Relaxed structures from a DFT study of Al(Me-amd)I adsorbed on Al-terminated θ-CuAl2(001)

They can include metastable forms and reference structures, such as a clean host or a free molecule. Learned potentials proposed many of the starting structures, and made any amorphous part.

A slab (Al65C4Cu24H9IN2), relaxed in rev-vdW-DF2 with the first 48 atoms held:
105
Lattice="12.0884 0 0 0 12.0884 0 0 0 25" pbc="T T F"
Al 3.979 0.957 6
Al 10.023 0.957 6
Al 0.957 2.065 6
Al 7.001 2.065 6
Al 5.088 3.979 6
Al 11.132 3.979 6
Al 2.065 5.088 6
Al 8.11 5.088 6
Al 3.979 7.001 6
Al 10.023 7.001 6
Al 0.957 8.11 6
Al 7.001 8.11 6
Al 5.088 10.023 6
Al 11.132 10.023 6
Al 2.065 11.132 6
Al 8.11 11.132 6
Cu 0 0 7.218
Cu 6.044 0 7.218
Cu 3.022 3.022 7.218
Cu 9.066 3.022 7.218
Cu 0 6.044 7.218
Cu 6.044 6.044 7.218
Cu 3.022 9.066 7.218
Cu 9.066 9.066 7.218
Al 2.065 0.957 8.435
Al 8.11 0.957 8.435
Al 5.088 2.065 8.435
Al 11.132 2.065 8.435
Al 0.957 3.979 8.435
Al 7.001 3.979 8.435
Al 3.979 5.088 8.435
Al 10.023 5.088 8.435
Al 2.065 7.001 8.435
Al 8.11 7.001 8.435
Al 5.088 8.11 8.435
Al 11.132 8.11 8.435
Al 0.957 10.023 8.435
Al 7.001 10.023 8.435
Al 3.979 11.132 8.435
Al 10.023 11.132 8.435
Cu 0 0 9.653
Cu 6.044 0 9.653
Cu 3.022 3.022 9.653
Cu 9.066 3.022 9.653
Cu 0 6.044 9.653
Cu 6.044 6.044 9.653
Cu 3.022 9.066 9.653
Cu 9.066 9.066 9.653
Al 3.95 0.931 10.797
Al 0.922 2.055 10.808
Al 6.991 2.076 10.783
Al 11.121 3.945 10.808
Al 5.088 3.981 10.806
Al 2.064 5.086 10.84
Al 8.109 5.09 10.821
Al 9.997 6.971 10.797
Al 0.959 8.11 10.806
Al 7.002 8.135 10.793
Al 5.113 10.024 10.793
Al 11.143 10.013 10.783
Al 2.068 11.131 10.82
Al 10.027 0.961 10.935
Al 3.98 7.003 10.857
Al 8.132 11.154 10.935
Cu 6.044 0.001 12.109
Cu 2.971 3.02 12.124
Cu 9.048 3.013 12.137
Cu 12.086 5.993 12.124
Cu 6.034 6.09 12.137
Cu 3.068 9.056 12.137
Cu 9.067 9.066 12.108
Cu 12.078 12.07 12.137
Al 5.075 2.115 13.037
Al 0.747 3.768 13.044
Al 11.182 8.097 13.037
Al 2.084 0.912 13.115
Al 6.938 3.975 13.081
Al 3.943 5.109 13.118
Al 9.979 5.107 13.115
Al 2.087 6.965 13.118
Al 8.133 6.998 13.116
Al 5.334 8.356 13.053
Al 0.954 9.96 13.08
Al 3.976 11.155 13.116
Al 7.95 1.092 13.232
Al 10.159 10.97 13.233
Al 10.969 1.902 13.469
Al 7.209 10.231 13.461
N 7.963 0.552 15.136
N 9.619 10.984 15.137
C 8.087 11.109 15.172
Al 9.872 0.804 15.533
H 5.898 0.826 15.646
H 9.892 8.92 15.649
H 6.954 2.244 15.871
H 11.311 9.974 15.871
C 6.904 1.15 15.971
C 10.217 9.926 15.972
H 7.646 9.422 16.449
C 7.488 10.51 16.437
H 6.4 10.667 16.449
H 7.035 0.902 17.035
H 9.97 10.058 17.035
H 7.91 10.932 17.366
I 10.32 1.251 17.999

A slab (Al65C4Cu24H9IN2), relaxed in rev-vdW-DF2 with the first 48 atoms held:
105
Lattice="12.0884 0 0 0 12.0884 0 0 0 25" pbc="T T F"
Al 3.979 0.957 6
Al 10.023 0.957 6
Al 0.957 2.065 6
Al 7.001 2.065 6
Al 5.088 3.979 6
Al 11.132 3.979 6
Al 2.065 5.088 6
Al 8.11 5.088 6
Al 3.979 7.001 6
Al 10.023 7.001 6
Al 0.957 8.11 6
Al 7.001 8.11 6
Al 5.088 10.023 6
Al 11.132 10.023 6
Al 2.065 11.132 6
Al 8.11 11.132 6
Cu 0 0 7.218
Cu 6.044 0 7.218
Cu 3.022 3.022 7.218
Cu 9.066 3.022 7.218
Cu 0 6.044 7.218
Cu 6.044 6.044 7.218
Cu 3.022 9.066 7.218
Cu 9.066 9.066 7.218
Al 2.065 0.957 8.435
Al 8.11 0.957 8.435
Al 5.088 2.065 8.435
Al 11.132 2.065 8.435
Al 0.957 3.979 8.435
Al 7.001 3.979 8.435
Al 3.979 5.088 8.435
Al 10.023 5.088 8.435
Al 2.065 7.001 8.435
Al 8.11 7.001 8.435
Al 5.088 8.11 8.435
Al 11.132 8.11 8.435
Al 0.957 10.023 8.435
Al 7.001 10.023 8.435
Al 3.979 11.132 8.435
Al 10.023 11.132 8.435
Cu 0 0 9.653
Cu 6.044 0 9.653
Cu 3.022 3.022 9.653
Cu 9.066 3.022 9.653
Cu 0 6.044 9.653
Cu 6.044 6.044 9.653
Cu 3.022 9.066 9.653
Cu 9.066 9.066 9.653
Al 3.959 0.932 10.789
Al 9.981 0.915 10.754
Al 6.948 2.086 10.777
Al 5.087 3.986 10.811
Al 11.159 3.961 10.833
Al 2.057 5.091 10.818
Al 8.105 5.137 10.807
Al 3.952 6.989 10.823
Al 10.034 7.006 10.841
Al 0.95 8.116 10.813
Al 6.994 8.129 10.813
Al 5.091 10.018 10.824
Al 2.055 11.139 10.835
Al 8.102 11.129 10.813
Al 0.956 2.057 10.931
Al 11.163 10.029 10.851
Cu 3.057 3.047 12.08
Cu 8.943 3.086 12.069
Cu 6.02 6.066 12.119
Cu 3.037 9.057 12.113
Cu 9.104 9.072 12.136
Cu 6.03 12.065 12.104
Cu 0.008 0.045 12.237
Cu 12.083 6.002 12.163
Al 10.875 2.128 12.994
Al 8.051 0.986 13.064
Al 5.107 2.054 13.094
Al 6.892 3.974 13.106
Al 3.929 5.143 13.1
Al 9.907 5.174 13.062
Al 2.056 6.998 13.133
Al 8.081 7.033 13.142
Al 5.132 8.159 13.102
Al 11.254 8.189 13.086
Al 7.002 9.997 13.12
Al 3.915 11.166 13.081
Al 9.885 11.199 13.093
Al 2.236 1.053 13.22
Al 1.031 3.946 13.159
Al 1.057 10.025 13.221
Al -0.001 0.321 14.746
N 11.321 2.14 14.858
C 0.618 2.794 14.925
N 1.514 1.566 14.974
H 9.412 1.893 15.683
H 10.011 3.567 15.778
C 10.307 2.507 15.863
H 3.021 0.508 15.979
H 3.254 2.273 16.003
H 0.085 4.575 16.025
C 2.498 1.471 16.069
C 0.78 3.726 16.116
H 1.796 4.146 16.131
I 11.534 10.998 16.794
H 10.65 2.305 16.888
H 2.021 1.504 17.061
H 0.597 3.238 17.088

A slab (Al65C4Cu24H9IN2), relaxed in rev-vdW-DF2 with the first 48 atoms held:
105
Lattice="12.0884 0 0 0 12.0884 0 0 0 25" pbc="T T F"
Al 3.979 0.957 6
Al 10.023 0.957 6
Al 0.957 2.065 6
Al 7.001 2.065 6
Al 5.088 3.979 6
Al 11.132 3.979 6
Al 2.065 5.088 6
Al 8.11 5.088 6
Al 3.979 7.001 6
Al 10.023 7.001 6
Al 0.957 8.11 6
Al 7.001 8.11 6
Al 5.088 10.023 6
Al 11.132 10.023 6
Al 2.065 11.132 6
Al 8.11 11.132 6
Cu 0 0 7.218
Cu 6.044 0 7.218
Cu 3.022 3.022 7.218
Cu 9.066 3.022 7.218
Cu 0 6.044 7.218
Cu 6.044 6.044 7.218
Cu 3.022 9.066 7.218
Cu 9.066 9.066 7.218
Al 2.065 0.957 8.435
Al 8.11 0.957 8.435
Al 5.088 2.065 8.435
Al 11.132 2.065 8.435
Al 0.957 3.979 8.435
Al 7.001 3.979 8.435
Al 3.979 5.088 8.435
Al 10.023 5.088 8.435
Al 2.065 7.001 8.435
Al 8.11 7.001 8.435
Al 5.088 8.11 8.435
Al 11.132 8.11 8.435
Al 0.957 10.023 8.435
Al 7.001 10.023 8.435
Al 3.979 11.132 8.435
Al 10.023 11.132 8.435
Cu 0 0 9.653
Cu 6.044 0 9.653
Cu 3.022 3.022 9.653
Cu 9.066 3.022 9.653
Cu 0 6.044 9.653
Cu 6.044 6.044 9.653
Cu 3.022 9.066 9.653
Cu 9.066 9.066 9.653
Al 10.019 0.952 10.824
Al 0.967 2.072 10.835
Al 7.008 2.063 10.813
Al 5.128 3.939 10.755
Al 11.151 3.954 10.788
Al 8.162 5.108 10.777
Al 3.951 6.983 10.833
Al 10.023 7.008 10.811
Al 0.965 8.113 10.819
Al 7.005 8.16 10.807
Al 5.076 10.029 10.842
Al 11.158 10.011 10.823
Al 2.072 11.138 10.813
Al 8.116 11.151 10.813
Al 3.948 0.963 10.851
Al 2.066 5.08 10.931
Cu 6.006 0.006 12.136
Cu 9.08 2.999 12.104
Cu 6.166 6.108 12.069
Cu 12.053 6.069 12.08
Cu 9.09 9.088 12.119
Cu 12.074 12.079 12.113
Cu 3.014 3.068 12.238
Cu 3.027 9.024 12.164
Al 4.234 5.149 12.997
Al 8.109 0.93 13.12
Al 5.225 2.134 13.094
Al 11.194 2.1 13.08
Al 7.059 4.008 13.065
Al 10.003 5.077 13.093
Al 8.218 6.996 13.106
Al 5.203 8.196 13.062
Al 11.181 8.164 13.1
Al 0.965 10.019 13.133
Al 7.029 10.056 13.142
Al 3.856 11.212 13.086
Al 9.978 11.181 13.102
Al 1.965 0.96 13.221
Al 0.787 4.075 13.217
Al 1.989 6.969 13.16
Al 3.018 3.343 14.75
N 3.784 5.163 14.861
C 2.399 5.817 14.927
N 1.503 4.588 14.974
H 5.687 4.915 15.698
H 5.096 6.592 15.776
C 4.794 5.534 15.868
H 12.076 3.534 15.969
H 11.844 5.299 15.988
H 2.936 7.591 16.036
C 0.511 4.497 16.062
C 2.235 6.747 16.119
H 1.221 7.175 16.129
I 3.566 1.929 16.798
H 4.446 5.343 16.894
H 0.98 4.532 17.057
H 2.407 6.254 17.091

A slab (Al65C4Cu24H9IN2), relaxed in rev-vdW-DF2 with the first 48 atoms held:
105
Lattice="12.0884 0 0 0 12.0884 0 0 0 25" pbc="T T F"
Al 3.979 0.957 6
Al 10.023 0.957 6
Al 0.957 2.065 6
Al 7.001 2.065 6
Al 5.088 3.979 6
Al 11.132 3.979 6
Al 2.065 5.088 6
Al 8.11 5.088 6
Al 3.979 7.001 6
Al 10.023 7.001 6
Al 0.957 8.11 6
Al 7.001 8.11 6
Al 5.088 10.023 6
Al 11.132 10.023 6
Al 2.065 11.132 6
Al 8.11 11.132 6
Cu 0 0 7.218
Cu 6.044 0 7.218
Cu 3.022 3.022 7.218
Cu 9.066 3.022 7.218
Cu 0 6.044 7.218
Cu 6.044 6.044 7.218
Cu 3.022 9.066 7.218
Cu 9.066 9.066 7.218
Al 2.065 0.957 8.435
Al 8.11 0.957 8.435
Al 5.088 2.065 8.435
Al 11.132 2.065 8.435
Al 0.957 3.979 8.435
Al 7.001 3.979 8.435
Al 3.979 5.088 8.435
Al 10.023 5.088 8.435
Al 2.065 7.001 8.435
Al 8.11 7.001 8.435
Al 5.088 8.11 8.435
Al 11.132 8.11 8.435
Al 0.957 10.023 8.435
Al 7.001 10.023 8.435
Al 3.979 11.132 8.435
Al 10.023 11.132 8.435
Cu 0 0 9.653
Cu 6.044 0 9.653
Cu 3.022 3.022 9.653
Cu 9.066 3.022 9.653
Cu 0 6.044 9.653
Cu 6.044 6.044 9.653
Cu 3.022 9.066 9.653
Cu 9.066 9.066 9.653
Al 3.982 0.936 10.815
Al 10.015 0.927 10.771
Al 0.925 2.078 10.819
Al 5.103 3.954 10.814
Al 11.115 3.993 10.84
Al 2.05 5.11 10.824
Al 8.109 5.109 10.809
Al 3.958 7.013 10.847
Al 0.945 8.117 10.777
Al 6.997 8.12 10.803
Al 5.108 10.023 10.779
Al 11.128 10.005 10.829
Al 2.074 11.117 10.841
Al 8.128 11.106 10.846
Al 7.014 2.046 10.855
Al 10.007 7.007 10.86
Cu 9.07 9.043 12.041
Cu 3.005 3.02 12.124
Cu 9.056 3.018 12.131
Cu 5.969 6.052 12.099
Cu 0.009 12.045 12.136
Cu 12.023 6.098 12.189
Cu 3.069 9.07 12.152
Cu 6.125 12.044 12.181
Al 8.35 0.817 13.03
Al 0.85 9.81 13.022
Al 2.12 0.904 13.088
Al 11.123 2.023 13.127
Al 5.122 2.082 13.105
Al 0.874 3.928 13.092
Al 6.948 3.981 13.117
Al 3.875 5.142 13.093
Al 9.89 5.16 13.074
Al 2.031 7.019 13.143
Al 5.321 8.36 13.061
Al 4.011 11.163 13.127
Al 7.906 7.009 13.207
Al 10.891 8.098 13.441
Al 10.199 10.95 13.355
Al 7.366 10.111 13.478
C 9.827 10.094 15.211
N 10.245 8.606 15.264
N 8.281 10.008 15.262
Al 8.377 8.063 15.453
H 7.715 11.91 16.078
H 11.365 7.115 16.234
H 0.112 8.687 16.151
H 6.504 10.609 16.213
C 11.22 8.205 16.306
C 7.582 10.832 16.273
C 10.415 10.916 16.344
H 11.512 10.933 16.257
H 10.075 11.959 16.267
H 10.864 8.425 17.322
H 7.909 10.607 17.299
H 10.159 10.549 17.352
I 7.755 7.235 17.776
